Relaxed structures from a DFT study of MoO2(HCl)(NH2)Cl adsorbed on Mo/N-terminated β-Mo2N(001)

They can include metastable forms and reference structures, such as a clean host or a free molecule. Learned potentials proposed many of the starting structures, and made any amorphous part.

A slab (Cl2H3Mo73N37O2), relaxed in rev-vdW-DF2 with the first 72 atoms held:
117
Lattice="12.0037 0 0 -3.0009 9.0027 0 0 0 27.5" pbc="T T F"
Mo 1.511 1.5 6
Mo 7.512 1.5 6
Mo -1.49 4.501 6
Mo 4.511 4.501 6
Mo 1.51 7.502 6
Mo 7.512 7.502 6
N 0.01 0 6.094
N 6.012 0 6.094
N 3.011 3.001 6.094
N 9.013 3.001 6.094
N 0.01 6.002 6.094
N 6.012 6.002 6.094
Mo 4.511 1.5 6.189
Mo 10.513 1.5 6.189
Mo 1.511 4.501 6.189
Mo 7.512 4.501 6.189
Mo -1.49 7.502 6.189
Mo 4.511 7.502 6.189
Mo 3.011 0 7.997
Mo 9.013 0 7.997
Mo 0.01 3.001 7.997
Mo 6.012 3.001 7.997
Mo 3.011 6.002 7.997
Mo 9.013 6.002 7.997
N 1.511 1.5 8.091
N 7.512 1.5 8.091
N -1.49 4.501 8.091
N 4.511 4.501 8.091
N 1.51 7.502 8.091
N 7.512 7.502 8.091
Mo 0.01 0 8.185
Mo 6.012 0 8.185
Mo 3.011 3.001 8.185
Mo 9.013 3.001 8.185
Mo 0.01 6.002 8.185
Mo 6.012 6.002 8.185
Mo 4.511 1.5 9.993
Mo 10.513 1.5 9.993
Mo 1.511 4.501 9.993
Mo 7.512 4.501 9.993
Mo -1.49 7.502 9.993
Mo 4.511 7.502 9.993
N 3.011 0 10.088
N 9.013 0 10.088
N 0.01 3.001 10.088
N 6.012 3.001 10.088
N 3.011 6.002 10.088
N 9.013 6.002 10.088
Mo 1.511 1.5 10.182
Mo 7.512 1.5 10.182
Mo -1.49 4.501 10.182
Mo 4.511 4.501 10.182
Mo 1.51 7.502 10.182
Mo 7.512 7.502 10.182
Mo 0.01 0 11.99
Mo 6.012 0 11.99
Mo 3.011 3.001 11.99
Mo 9.013 3.001 11.99
Mo 0.01 6.002 11.99
Mo 6.012 6.002 11.99
N 4.511 1.5 12.084
N 10.513 1.5 12.084
N 1.511 4.501 12.084
N 7.512 4.501 12.084
N -1.49 7.502 12.084
N 4.511 7.502 12.084
Mo 3.011 0 12.178
Mo 9.013 0 12.178
Mo 0.01 3.001 12.178
Mo 6.012 3.001 12.178
Mo 3.011 6.002 12.178
Mo 9.013 6.002 12.178
N 6.007 0.007 14.036
N 9.028 2.99 14.046
N 6.014 5.998 14.034
Mo 7.493 1.497 14.105
N 2.998 3.017 14.05
Mo 4.52 4.52 14.143
N 0.013 6.006 14.058
Mo 7.506 7.477 14.134
N -2.989 9 14.055
Mo 1.503 1.504 14.158
Mo -1.478 4.489 14.155
Mo 1.529 7.519 14.156
Mo 4.522 7.51 14.246
Mo 4.508 1.525 14.254
Mo 10.548 1.523 14.256
Mo 1.481 4.484 14.26
Mo 7.508 4.477 14.253
Mo -1.485 7.506 14.262
Mo 0.049 0.005 16.048
Mo 0.011 3 15.971
Mo 2.993 2.959 16.038
Mo 6.005 3.003 15.963
Mo 9.013 3.049 16.036
Mo -0.04 5.983 16.05
Mo 9.029 6 15.962
Mo -0.007 8.995 15.976
Mo 3.038 6.037 16.109
Mo 5.964 6.06 16.121
Mo 3.039 8.946 16.114
Mo 5.974 8.978 16.078
N 7.504 1.555 16.209
N 4.501 4.449 16.255
N 1.435 7.502 16.261
N 7.588 7.475 16.25
N 1.497 1.507 16.358
N -1.483 4.481 16.359
Mo 4.631 7.574 18.085
O 5.904 8.929 18.058
O 5.864 5.977 18.185
N 3.037 6.085 18.235
Cl 5.824 0.186 18.535
H 3.359 5.243 18.721
H 2.168 6.393 18.679
H 6.497 6.025 18.927
Cl 4.875 7.428 20.484

A slab (Cl2H3Mo73N37O2), relaxed in rev-vdW-DF2 with the first 72 atoms held:
117
Lattice="12.0037 0 0 -3.0009 9.0027 0 0 0 27.5" pbc="T T F"
Mo 1.511 1.5 6
Mo 7.512 1.5 6
Mo -1.49 4.501 6
Mo 4.511 4.501 6
Mo 1.51 7.502 6
Mo 7.512 7.502 6
N 0.01 0 6.094
N 6.012 0 6.094
N 3.011 3.001 6.094
N 9.013 3.001 6.094
N 0.01 6.002 6.094
N 6.012 6.002 6.094
Mo 4.511 1.5 6.189
Mo 10.513 1.5 6.189
Mo 1.511 4.501 6.189
Mo 7.512 4.501 6.189
Mo -1.49 7.502 6.189
Mo 4.511 7.502 6.189
Mo 3.011 0 7.997
Mo 9.013 0 7.997
Mo 0.01 3.001 7.997
Mo 6.012 3.001 7.997
Mo 3.011 6.002 7.997
Mo 9.013 6.002 7.997
N 1.511 1.5 8.091
N 7.512 1.5 8.091
N -1.49 4.501 8.091
N 4.511 4.501 8.091
N 1.51 7.502 8.091
N 7.512 7.502 8.091
Mo 0.01 0 8.185
Mo 6.012 0 8.185
Mo 3.011 3.001 8.185
Mo 9.013 3.001 8.185
Mo 0.01 6.002 8.185
Mo 6.012 6.002 8.185
Mo 4.511 1.5 9.993
Mo 10.513 1.5 9.993
Mo 1.511 4.501 9.993
Mo 7.512 4.501 9.993
Mo -1.49 7.502 9.993
Mo 4.511 7.502 9.993
N 3.011 0 10.088
N 9.013 0 10.088
N 0.01 3.001 10.088
N 6.012 3.001 10.088
N 3.011 6.002 10.088
N 9.013 6.002 10.088
Mo 1.511 1.5 10.182
Mo 7.512 1.5 10.182
Mo -1.49 4.501 10.182
Mo 4.511 4.501 10.182
Mo 1.51 7.502 10.182
Mo 7.512 7.502 10.182
Mo 0.01 0 11.99
Mo 6.012 0 11.99
Mo 3.011 3.001 11.99
Mo 9.013 3.001 11.99
Mo 0.01 6.002 11.99
Mo 6.012 6.002 11.99
N 4.511 1.5 12.084
N 10.513 1.5 12.084
N 1.511 4.501 12.084
N 7.512 4.501 12.084
N -1.49 7.502 12.084
N 4.511 7.502 12.084
Mo 3.011 0 12.178
Mo 9.013 0 12.178
Mo 0.01 3.001 12.178
Mo 6.012 3.001 12.178
Mo 3.011 6.002 12.178
Mo 9.013 6.002 12.178
N 5.999 0.01 14.044
N 9.017 2.995 14.029
N 0.011 6 14.05
N 6.007 6.005 14.028
Mo 7.528 1.512 14.115
N 3.009 3.003 14.053
Mo 4.525 4.529 14.142
Mo 10.495 4.488 14.13
N -2.981 8.984 14.053
Mo 1.514 1.498 14.159
Mo 4.473 1.475 14.249
Mo 1.5 7.51 14.154
Mo 7.5 7.465 14.166
Mo 10.514 1.483 14.256
Mo 1.513 4.505 14.258
Mo 7.519 4.495 14.261
Mo -1.462 7.525 14.254
Mo 4.513 7.519 14.256
Mo 0.011 0.043 16.04
Mo 3.011 0.008 15.968
Mo 9.007 0.003 15.963
Mo 0.024 3.009 15.969
Mo 2.97 2.992 16.046
Mo 0.053 6.018 16.043
Mo 2.991 6.004 15.97
Mo 3.006 8.96 16.034
Mo 6.026 3.039 16.081
Mo 8.998 5.977 16.086
N 7.51 1.44 16.232
Mo 8.969 3.058 16.174
N -1.421 4.496 16.23
Mo 6.082 5.961 16.155
N 4.437 4.534 16.252
N 7.514 7.562 16.274
N 1.515 1.493 16.359
N 1.497 7.522 16.355
Mo 7.493 4.326 18.023
O 6.069 3.119 18.083
O 8.928 3.119 18.145
N 6.085 5.966 18.292
Cl 9.148 6.14 18.55
H 6.438 6.814 18.744
H 5.212 5.695 18.754
H 6.228 3.007 19.906
Cl 6.949 3.658 20.806
